Relaxed structures: Rh(111) on HfO2(100) (polar orthorhombic hafnia structure)

The metal film is strained to fit the substrate, and the learned potential PET-MAD placed it. DFT then relaxed the substrate's upper half and the film's two nearest planes, with the rest of the film rigid.

The substrate's slab alone (32 Hf and 64 O atoms), relaxed in r2SCAN+rVV10:
96
Lattice="10.0359 0 0 0 10.0897 0 0 0 29.2548" pbc="T T F"
O 0.029 1.264 5.5
O 5.047 1.264 5.5
O 0.029 6.309 5.5
O 5.047 6.309 5.5
O 2.472 3.974 5.725
O 7.49 3.974 5.725
O 2.472 9.019 5.725
O 7.49 9.019 5.725
Hf 1.206 2.541 6.446
Hf 6.223 2.541 6.446
Hf 1.206 7.586 6.446
Hf 6.223 7.586 6.446
Hf 3.811 0.1 6.627
Hf 8.829 0.1 6.627
Hf 3.811 5.145 6.627
Hf 8.829 5.145 6.627
O 2.745 1.667 7.285
O 7.763 1.667 7.285
O 2.745 6.712 7.285
O 7.763 6.712 7.285
O 0.121 3.818 7.59
O 5.139 3.818 7.59
O 0.121 8.863 7.59
O 5.139 8.863 7.59
O 0.131 1.307 8.073
O 5.149 1.307 8.073
O 0.131 6.352 8.073
O 5.149 6.352 8.073
O 2.789 4.288 8.456
O 7.807 4.288 8.456
O 2.789 9.333 8.456
O 7.807 9.333 8.456
Hf 3.814 2.564 9.026
Hf 8.832 2.564 9.026
Hf 3.814 7.609 9.026
Hf 8.832 7.609 9.026
Hf 1.154 0.035 9.335
Hf 6.172 0.035 9.335
Hf 1.154 5.08 9.335
Hf 6.172 5.08 9.335
O 2.147 1.829 9.875
O 7.165 1.829 9.875
O 2.147 6.874 9.875
O 7.165 6.874 9.875
O 4.814 3.781 10.414
O 9.832 3.781 10.414
O 4.814 8.826 10.414
O 9.832 8.826 10.414
O 4.814 1.259 10.576
O 9.832 1.259 10.576
O 4.814 6.303 10.576
O 9.832 6.303 10.576
O 2.162 4.322 11.085
O 7.18 4.322 11.085
O 2.162 9.367 11.085
O 7.18 9.367 11.085
Hf 1.156 2.553 11.652
Hf 6.173 2.553 11.652
Hf 1.156 7.598 11.652
Hf 6.173 7.598 11.652
Hf 3.812 0.032 11.956
Hf 8.83 0.032 11.956
Hf 3.812 5.077 11.956
Hf 8.83 5.077 11.956
O 2.783 1.749 12.531
O 7.801 1.749 12.531
O 2.783 6.794 12.531
O 7.801 6.794 12.531
O 0.133 3.827 12.91
O 5.151 3.827 12.91
O 0.133 8.872 12.91
O 5.151 8.872 12.91
O 0.118 1.291 13.398
O 5.136 1.291 13.398
O 0.118 6.336 13.398
O 5.136 6.336 13.398
O 2.741 4.177 13.69
O 7.758 4.177 13.69
O 2.741 9.222 13.69
O 7.758 9.222 13.69
Hf 3.81 2.615 14.357
Hf 8.828 2.615 14.357
Hf 3.81 7.66 14.357
Hf 8.828 7.66 14.357
Hf 1.206 0.012 14.535
Hf 6.223 0.012 14.535
Hf 1.206 5.057 14.535
Hf 6.223 5.057 14.535
O 2.475 1.442 15.259
O 7.493 1.442 15.259
O 2.475 6.487 15.259
O 7.493 6.487 15.259
O 0.027 3.782 15.482
O 5.045 3.782 15.482
O 0.027 8.827 15.482
O 5.045 8.827 15.482

The strained film alone (60 Rh atoms), relaxed in r2SCAN+rVV10:
60
Lattice="10.0359 0 0 0 10.0897 0 0 0 29.2548" pbc="T T F"
Rh 5.075 0.062 17.957
Rh 7.751 0.735 17.957
Rh 0.392 1.408 17.957
Rh 3.068 2.08 17.957
Rh 5.744 2.753 17.957
Rh 8.42 3.425 17.957
Rh 1.061 4.098 17.957
Rh 3.737 4.771 17.957
Rh 6.413 5.443 17.957
Rh 9.089 6.116 17.957
Rh 1.73 6.789 17.957
Rh 4.406 7.461 17.957
Rh 7.082 8.134 17.957
Rh 9.758 8.807 17.957
Rh 2.399 9.479 17.957
Rh 9.295 0.263 20.054
Rh 1.936 0.936 20.054
Rh 4.612 1.609 20.054
Rh 7.288 2.281 20.054
Rh 9.964 2.954 20.054
Rh 2.605 3.627 20.054
Rh 5.281 4.299 20.054
Rh 7.957 4.972 20.054
Rh 0.597 5.645 20.054
Rh 3.274 6.317 20.054
Rh 5.95 6.99 20.054
Rh 8.626 7.663 20.054
Rh 1.266 8.335 20.054
Rh 3.943 9.008 20.054
Rh 6.619 9.681 20.054
Rh 3.478 0.465 22.136
Rh 6.155 1.138 22.136
Rh 8.831 1.81 22.136
Rh 1.471 2.483 22.136
Rh 4.148 3.156 22.136
Rh 6.824 3.828 22.136
Rh 9.5 4.501 22.136
Rh 2.14 5.174 22.136
Rh 4.817 5.846 22.136
Rh 7.493 6.519 22.136
Rh 0.133 7.191 22.136
Rh 2.809 7.864 22.136
Rh 5.486 8.537 22.136
Rh 8.162 9.209 22.136
Rh 0.802 9.882 22.136
Rh 5.04 0.017 24.323
Rh 7.716 0.689 24.323
Rh 0.356 1.362 24.323
Rh 3.032 2.035 24.323
Rh 5.709 2.707 24.323
Rh 8.385 3.38 24.323
Rh 1.025 4.052 24.323
Rh 3.701 4.725 24.323
Rh 6.378 5.398 24.323
Rh 9.054 6.07 24.323
Rh 1.694 6.743 24.323
Rh 4.371 7.416 24.323
Rh 7.047 8.088 24.323
Rh 9.723 8.761 24.323
Rh 2.363 9.434 24.323
